Relaxed surfaces of Sn3Cd2S8 (R-3m)

Miller indices refer to the conventional cell with roughly a = 7.5 Å, c = 18.9 Å. A slab's termination, or an adsorbate's site, needn't be the most stable one. Unless it was free, the lattice is the bulk crystal's, which may come from another functional.

A (0001) slab (4 Cd, 16 S and 6 Sn atoms), relaxed in r2SCAN+rVV10:
26
Lattice="7.5278 0 0 -3.7639 6.5193 0 0 0 23.7861" pbc="T T F"
S 3.764 2.173 7.289
S 0 2.382 7.274
S -1.701 5.328 7.274
S 1.701 5.328 7.274
Cd 0 0 7.887
Sn 3.764 0.021 8.727
Sn 1.9 3.249 8.727
Sn 5.628 3.249 8.727
S 2.058 1.188 10.238
S 5.47 1.188 10.238
S 3.764 4.143 10.238
S 0 4.346 10.229
Cd 0 0 11.007
Cd 0 4.346 12.779
S 3.764 0.204 13.548
S 2.058 3.158 13.548
S 5.47 3.158 13.548
S 0 0 13.557
Sn 1.9 1.097 15.059
Sn 5.628 1.097 15.059
Sn 3.764 4.326 15.059
Cd 0 4.346 15.899
S 0 1.964 16.512
S 3.764 2.173 16.497
S -2.063 5.537 16.512
S 2.063 5.537 16.512
